Relaxed structures from a DFT study of a Si vacancy near the interface of SiO2 on the polar faces of 4H-SiC (model 4)

They can include metastable forms and reference structures, such as a clean host or a free molecule. Learned potentials proposed many of the starting structures, and made any amorphous part.

A periodic cell (C184H16O124Si235, net moment 2 μB), relaxed in HSE06:
559
Lattice="10.6704 11.089 0 -11.524 11.089 0 -0.2095 -0.4619 25.8273" pbc="T T T"
C -1.307 20.294 0.535
C -0.891 9.219 0.571
C 7.145 9.979 0.613
C -2.223 4.135 0.665
C -3.936 9.973 0.683
C 4.171 10.676 0.748
C 1.204 11.492 0.735
C -1.798 12.227 0.739
C 9.288 12.238 0.696
C -4.824 13.021 0.708
C 6.269 13.026 0.696
C 0.323 14.438 0.734
C -2.646 15.234 0.671
C 0.747 3.321 0.752
C 2.944 5.536 0.81
C -0.047 6.285 0.786
C -3.06 7.042 0.814
C -8.937 8.581 0.83
C 2.179 8.57 0.784
C -6.929 10.674 0.786
C -9.912 11.458 0.775
C 3.33 13.675 0.846
C -5.6 15.819 0.835
C 5.487 15.816 0.819
C 2.51 16.634 0.801
C -0.48 17.403 0.835
C -6.042 7.749 0.854
C 5.084 7.751 0.858
C -7.768 13.659 0.863
C -3.442 18.151 0.868
Si 8.901 10.454 1.129
Si 1.678 6.796 1.329
Si -1.334 7.527 1.33
Si 0.797 9.753 1.331
Si -2.19 10.469 1.267
Si -5.219 11.253 1.278
Si 5.881 11.26 1.251
Si -3.084 13.481 1.317
Si 8.003 13.476 1.308
Si 0.312 1.591 1.378
Si 2.466 3.815 1.382
Si -0.514 4.573 1.365
Si -3.48 5.316 1.395
Si 4.649 6.021 1.385
Si -4.337 8.252 1.401
Si 6.792 8.281 1.399
Si -8.202 11.924 1.415
Si 2.913 11.94 1.39
Si -0.088 12.712 1.365
Si 2.042 14.918 1.376
Si -0.939 15.682 1.371
Si -3.891 16.422 1.409
Si 4.211 17.104 1.382
Si 1.253 17.888 1.35
Si -1.726 18.677 1.416
Si 0.314 20.813 1.397
Si 3.843 8.983 1.53
Si -6.089 14.157 1.541
Si 5.005 14.161 1.53
Si -7.269 8.98 1.554
C 1.664 6.796 3.238
C -1.334 7.53 3.234
C 0.794 9.732 3.231
C -2.193 10.472 3.192
C -5.187 11.231 3.214
C 5.916 11.259 3.186
C -3.062 13.462 3.229
C 8.008 13.458 3.215
C 0.259 1.522 3.263
C 2.465 3.799 3.277
C -0.505 4.556 3.254
C -3.478 5.304 3.281
C 4.675 6.049 3.282
C -4.327 8.268 3.283
C 6.858 8.375 3.281
C -8.226 11.907 3.297
C 2.926 11.944 3.278
C -0.069 12.701 3.251
C 2.057 14.909 3.273
C -0.925 15.67 3.261
C -3.87 16.445 3.292
C 4.229 17.117 3.282
C 1.252 17.873 3.256
C 0.202 20.711 3.346
C -7.3 8.992 3.382
C 3.82 9.002 3.361
C -6.058 14.163 3.373
C 5.03 14.174 3.363
C -1.649 18.796 3.353
Si 0.74 3.29 3.884
Si -2.201 4.066 3.886
Si 2.935 5.547 3.876
Si -0.053 6.292 3.86
Si -3.038 7.033 3.886
Si -6.016 7.75 3.933
Si 5.129 7.795 3.922
Si 2.083 8.506 3.893
Si -0.916 9.247 3.86
Si -3.902 9.997 3.861
Si 7.29 10.157 3.875
Si -6.884 10.731 3.915
Si 4.237 10.74 3.9
Si -9.96 11.4 3.903
Si 1.213 11.46 3.876
Si 9.166 12.125 3.891
Si -1.781 12.206 3.85
Si -4.751 12.936 3.9
Si 6.327 12.953 3.889
Si -7.787 13.652 3.927
Si 3.323 13.671 3.922
Si 0.352 14.426 3.885
Si -2.619 15.176 3.893
Si -5.585 15.915 3.927
Si 5.495 15.901 3.926
Si 2.513 16.63 3.886
Si -0.454 17.396 3.887
Si -3.407 18.203 3.905
Si 1.641 19.571 3.925
C -1.029 20.044 4.047
C -1.286 20.289 5.577
C -0.055 6.285 5.749
C -1.772 12.197 5.749
C 0.781 3.314 5.763
C -2.191 4.054 5.772
C 2.936 5.545 5.758
C -3.038 7.023 5.772
C -6.016 7.756 5.802
C 5.09 7.767 5.79
C 2.078 8.506 5.771
C -0.912 9.247 5.75
C -3.895 9.99 5.758
C 7.216 10.005 5.767
C -6.873 10.728 5.792
C 4.234 10.73 5.78
C -9.88 11.452 5.774
C 1.222 11.457 5.762
C 9.314 12.189 5.774
C -4.743 12.932 5.786
C 6.352 12.933 5.781
C -7.751 13.666 5.796
C 3.349 13.669 5.793
C 0.361 14.411 5.767
C -2.616 15.151 5.776
C -5.591 15.897 5.796
C 5.502 15.893 5.797
C 2.512 16.63 5.769
C -0.47 17.364 5.767
C -3.459 18.119 5.776
C 1.661 19.584 5.794
Si -3.011 19.849 6.337
Si -0.918 22.028 6.341
Si 2.063 2.092 6.402
Si -0.915 2.82 6.407
Si 1.223 5.045 6.375
Si -1.76 5.783 6.39
Si -4.743 6.526 6.419
Si 3.369 7.271 6.389
Si 0.368 8.011 6.388
Si -2.618 8.754 6.39
Si -5.594 9.491 6.416
Si 5.515 9.495 6.408
Si -8.585 10.227 6.404
Si 2.516 10.233 6.393
Si -0.488 10.971 6.387
Si -3.467 11.703 6.412
Si 7.626 11.708 6.434
Si -6.452 12.444 6.423
Si 4.647 12.445 6.419
Si 1.641 13.184 6.402
Si -1.34 13.916 6.405
Si -4.315 14.658 6.418
Si 6.78 14.656 6.418
Si -7.309 15.398 6.394
Si 3.79 15.396 6.401
Si 0.803 16.13 6.391
Si -2.181 16.876 6.394
Si -5.166 17.622 6.414
Si 2.944 18.351 6.409
Si -0.044 19.085 6.391
C -0.061 -0.136 8.249
C 8.499 8.757 8.247
C 2.073 2.102 8.283
C -0.91 2.82 8.307
C -3.886 3.565 8.313
C 1.226 5.044 8.259
C -1.764 5.78 8.28
C -4.755 6.523 8.3
C 6.344 6.527 8.294
C -7.731 7.261 8.29
C 3.366 7.265 8.275
C 0.368 8.01 8.28
C -2.62 8.75 8.282
C -5.594 9.488 8.313
C 5.508 9.489 8.306
C -8.581 10.229 8.29
C 2.517 10.231 8.282
C -0.483 10.975 8.279
C -3.467 11.701 8.307
C 7.625 11.706 8.318
C -6.447 12.437 8.313
C 4.651 12.437 8.311
C 1.648 13.192 8.284
C -1.337 13.911 8.306
C -4.312 14.654 8.312
C -7.303 15.391 8.271
C 3.795 15.39 8.277
C 0.803 16.132 8.271
C -2.188 16.869 8.281
C -0.057 19.097 8.283
Si -1.339 1.09 8.931
Si 0.795 3.334 8.917
Si -2.176 4.06 8.937
Si -5.177 4.793 8.915
Si 2.938 5.529 8.876
Si -0.053 6.27 8.883
Si -3.05 7.017 8.893
Si -6.031 7.763 8.926
Si 5.066 7.765 8.917
Si -9.009 8.499 8.896
Si 2.087 8.501 8.889
Si -0.914 9.254 8.894
Si -3.885 9.981 8.941
Si 7.219 9.98 8.927
Si -6.879 10.712 8.943
Si 4.22 10.711 8.938
Si -9.871 11.465 8.881
Si 1.233 11.47 8.892
Si -1.767 12.186 8.942
Si -4.742 12.933 8.945
Si 6.353 12.935 8.949
Si -7.736 13.672 8.896
Si 3.363 13.671 8.899
Si 0.369 14.422 8.921
Si -2.603 15.15 8.937
Si -5.603 15.884 8.91
Si 2.514 16.615 8.887
Si -0.478 17.358 8.887
Si -3.471 18.112 8.877
Si -1.336 20.338 8.892
C 2.941 5.513 10.741
C 2.516 16.6 10.75
C -3.482 18.108 10.748
C -1.344 1.088 10.839
C 0.795 3.342 10.812
C -2.171 4.065 10.839
C -5.184 4.785 10.796
C -0.048 6.269 10.754
C -3.057 7.014 10.76
C -6.037 7.765 10.818
C 5.06 7.765 10.81
C -9.011 8.495 10.771
C 2.086 8.496 10.765
C -0.91 9.258 10.771
C -3.885 9.982 10.842
C 7.216 9.978 10.831
C -6.882 10.705 10.848
C 4.216 10.704 10.843
C -9.863 11.481 10.752
C 1.238 11.482 10.759
C -1.774 12.181 10.847
C -4.741 12.933 10.84
C 6.356 12.934 10.841
C -7.73 13.665 10.764
C 3.368 13.665 10.766
C 0.368 14.43 10.815
C -2.598 15.154 10.839
C -5.611 15.875 10.791
C -0.474 17.358 10.757
C -1.335 20.346 10.768
Si 1.67 6.75 11.345
Si -1.332 7.513 11.321
Si 1.244 17.838 11.35
Si -1.759 18.602 11.319
Si 0.37 1.607 11.405
Si 2.526 3.788 11.41
Si -3.481 5.288 11.413
Si -6.469 6.027 11.395
Si 4.627 6.027 11.388
Si -4.318 8.253 11.43
Si 6.779 8.253 11.422
Si -10.284 9.756 11.351
Si 0.814 9.756 11.352
Si -8.157 11.97 11.427
Si 2.943 11.97 11.428
Si -0.057 12.696 11.409
Si -6.052 14.149 11.44
Si 5.045 14.148 11.443
Si 2.1 14.875 11.413
Si -3.908 16.381 11.406
Si -2.608 2.344 11.485
Si -0.466 4.584 11.493
Si -7.334 8.976 11.483
Si 3.763 8.976 11.477
Si -2.18 10.446 11.519
Si 8.918 10.445 11.513
Si -5.169 11.21 11.481
Si 5.93 11.207 11.473
Si -3.037 13.435 11.489
Si -0.893 15.673 11.494
C -1.34 7.51 13.136
C -1.767 18.599 13.133
C 1.706 6.694 13.184
C -10.243 9.806 13.191
C 0.855 9.806 13.191
C 1.28 17.782 13.189
C 0.354 1.612 13.261
C 2.644 3.661 13.31
C -3.521 5.274 13.292
C -6.49 6.029 13.262
C 4.605 6.029 13.257
C -4.313 8.244 13.319
C 6.784 8.243 13.311
C -8.118 12.128 13.344
C 2.981 12.128 13.343
C -0.073 12.701 13.264
C 2.218 14.749 13.312
C -3.949 16.365 13.287
C -2.627 2.358 13.407
C 3.738 8.975 13.448
C -5.171 11.211 13.379
C 5.927 11.209 13.37
C -3.055 13.448 13.41
C -6.214 14.099 13.355
C 4.883 14.099 13.357
C -0.437 4.611 13.495
C -7.36 8.975 13.455
C -2.172 10.412 13.543
C 8.925 10.411 13.539
C -0.864 15.7 13.495
Si -2.99 7.014 13.813
C -7.742 13.665 13.769
C 3.356 13.663 13.77
Si -3.418 18.104 13.809
Si -5.276 4.773 13.884
Si 2.939 5.458 13.865
Si 0.011 6.481 13.921
Si -6.004 7.706 13.924
Si 5.093 7.706 13.917
Si 1.907 8.425 13.912
Si -0.738 9.104 13.928
Si -9.85 11.513 13.859
Si 1.248 11.513 13.859
Si -5.704 15.863 13.88
Si 2.514 16.545 13.867
Si -0.418 17.57 13.922
Si 1.479 19.515 13.915
Si -1.167 20.194 13.925
Si -1.312 1.106 13.992
Si 0.868 3.283 13.955
Si -2.223 4.114 14.012
Si -6.906 10.757 13.965
Si 4.191 10.757 13.957
Si -1.738 12.196 13.995
Si 6.307 12.949 13.997
Si -4.789 12.951 14.004
Si 0.441 14.372 13.956
Si -2.652 15.205 14.01
Si -3.959 9.937 14.061
Si 7.136 9.936 14.055
H -7.759 13.678 14.86
H 3.339 13.675 14.862
C 0.392 8.014 15.132
C -0.039 19.104 15.132
O -2.652 6.976 15.422
O -3.081 18.066 15.419
O -5.437 4.894 15.512
O 2.81 5.431 15.496
O -5.729 7.495 15.538
O 5.368 7.494 15.53
O -10.025 11.534 15.506
O 1.075 11.535 15.506
O -5.869 15.983 15.508
O 2.392 16.512 15.498
O -1.039 1.206 15.623
O 0.886 3.013 15.597
O -2.481 4.351 15.635
O -6.857 10.673 15.607
O 4.238 10.678 15.598
O -1.463 12.297 15.626
O -4.6 13.007 15.633
O 6.492 13.003 15.627
O 0.461 14.104 15.598
O -2.914 15.442 15.632
O -4.349 9.855 15.685
O 6.743 9.854 15.678
Si 0.469 1.533 16.164
H 0.397 8.07 16.213
Si 0.046 12.624 16.164
H -0.036 19.164 16.213
Si -2.637 5.744 16.478
Si -5.488 6.197 16.492
Si 5.607 6.199 16.487
Si -3.068 16.834 16.474
Si -5.664 10.207 16.608
Si 5.427 10.206 16.598
Si 2.895 5.488 17.104
Si 2.47 16.575 17.105
Si -4.808 12.928 17.23
Si 6.28 12.926 17.221
O -4.052 6.019 17.277
O -4.482 17.109 17.273
O -1.315 5.742 17.393
O -1.744 16.828 17.388
O 1.443 6.09 17.529
O -6.793 6.253 17.456
O 4.302 6.258 17.452
O 1.017 17.183 17.515
O -5.282 11.438 17.567
O 5.809 11.434 17.561
O -6.013 13.938 17.57
O 5.078 13.94 17.561
O 4.819 9.191 17.731
O 0.557 1.446 17.752
O -6.258 9.201 17.756
O 0.142 12.539 17.752
O 3.196 4.105 17.888
O 2.762 15.194 17.897
Si -0.025 6.204 18.229
O -3.522 13.103 18.212
O 7.567 13.112 18.199
Si -0.45 17.289 18.217
O -0.352 7.757 18.571
Si -7.06 14.514 18.646
Si 4.035 14.512 18.644
O -0.78 18.841 18.561
O -0.596 10.375 19.125
O -1.023 21.459 19.13
Si 0.229 0.864 19.218
Si -0.187 11.955 19.216
Si -6.537 9.618 19.311
Si 4.568 9.59 19.295
O 0.038 5.236 19.545
O -7.606 10.821 19.487
O 3.521 10.809 19.491
O -7.784 13.373 19.482
O 3.325 13.36 19.476
O -0.372 16.314 19.527
Si -0.029 8.946 19.615
Si -0.453 20.026 19.608
O -9.523 8.985 19.747
O -6.128 15.39 19.664
O 4.965 15.391 19.662
O -1.007 1.746 19.799
O 1.571 8.99 19.762
O -1.416 12.845 19.801
Si -3.034 13.045 19.772
Si 8.047 13.045 19.76
O 5.983 9.913 19.944
O -5.158 9.99 20.008
O -9.951 12.033 20.118
O 1.163 12.019 20.111
O 2.237 6.446 20.248
O 4.01 8.342 20.173
O -7.081 8.355 20.175
Si -8.332 12.067 20.203
Si 2.781 12.052 20.197
O 1.826 17.537 20.223
O -3.185 3.367 20.373
O -3.602 14.457 20.375
Si -8.576 8.002 20.609
Si 2.515 8.002 20.623
O -3.588 11.845 20.728
O 7.468 11.839 20.691
Si 0.657 16.523 20.738
Si 1.056 5.448 20.765
Si -5.081 14.971 20.841
Si 6.011 14.979 20.843
O -2.867 9.287 20.961
O 8.269 9.309 20.976
O -0.548 8.5 21.083
Si -4.062 10.346 21.096
Si 7.036 10.327 21.055
O -0.96 19.56 21.074
O 1.751 4.145 21.431
O 1.369 15.225 21.398
O -5.712 13.68 21.576
O 5.377 13.696 21.585
O -2.543 6.767 21.743
O -2.975 17.852 21.73
Si -1.961 8.274 21.811
O -7.892 12.202 21.769
O 3.22 12.182 21.762
Si -2.372 19.35 21.809
O -4.552 5.144 21.856
O -4.975 16.219 21.859
O 0.356 6.187 22.023
O -0.044 17.246 22.003
O -8.962 8.188 22.187
O 2.132 8.191 22.201
O 6.459 10.054 22.548
Si -6.949 13.281 22.511
Si 4.15 13.262 22.515
O -4.594 10.069 22.609
Si -4.061 17.202 22.747
Si -3.633 6.117 22.753
Si 2.426 4.356 22.907
O 3.363 14.61 22.934
O -7.713 14.655 22.894
Si 2.009 15.444 22.89
Si 1.353 7.019 23.022
Si 0.953 18.083 22.996
O 2.547 5.932 23.324
O 2.175 17.023 23.28
O -4.496 7.385 23.378
O 6.588 7.379 23.35
O -1.917 8.576 23.416
O -2.316 19.628 23.417
Si -4.889 8.95 23.75
Si 6.168 8.94 23.691
O -2.891 5.193 23.902
O 4.568 9.018 23.931
O -6.331 12.688 23.894
O 4.782 12.663 23.889
O -3.324 16.291 23.911
O -6.494 9.039 23.997
O -0.966 3.321 24.125
O 1.536 3.825 24.119
O -0.032 10.064 24.099
O 0.506 12.522 24.143
O -3.873 13.662 24.082
O 7.232 13.658 24.075
O -1.411 14.402 24.12
O 1.06 14.991 24.089
O -0.409 21.097 24.083
O 0.886 1.381 24.177
O 0.314 7.473 24.176
O -8.566 10.782 24.209
O 2.514 10.762 24.17
O -0.08 18.505 24.165
Si -0.734 8.685 24.529
Si -1.118 19.725 24.512
Si -2.451 3.761 24.599
Si -2.887 14.855 24.605
Si 0.455 2.832 24.733
Si -10.08 11.069 24.739
Si 1.018 11.106 24.709
Si 0.027 13.954 24.714
Si -7.657 9.645 24.931
Si 3.433 9.633 24.891
Si -5.261 13.393 24.885
Si 5.841 13.392 24.875
O 6.939 9.486 25.003
O -4.09 9.457 25.069
O 2.429 8.342 25.239
O 5.314 14.946 25.244
O -8.703 8.385 25.28
O -5.777 14.948 25.262
H 9.094 11.845 25.426
H 2.769 5.077 25.547
H -0.258 5.808 25.52
H -1.998 11.782 25.468
H 2.326 16.184 25.538
H -3.308 6.574 25.551
H -6.318 7.302 25.59
H 4.83 7.306 25.592
H -7.908 13.194 25.598
H 3.189 13.225 25.581
H -0.72 16.961 25.569
H -3.608 17.692 25.603
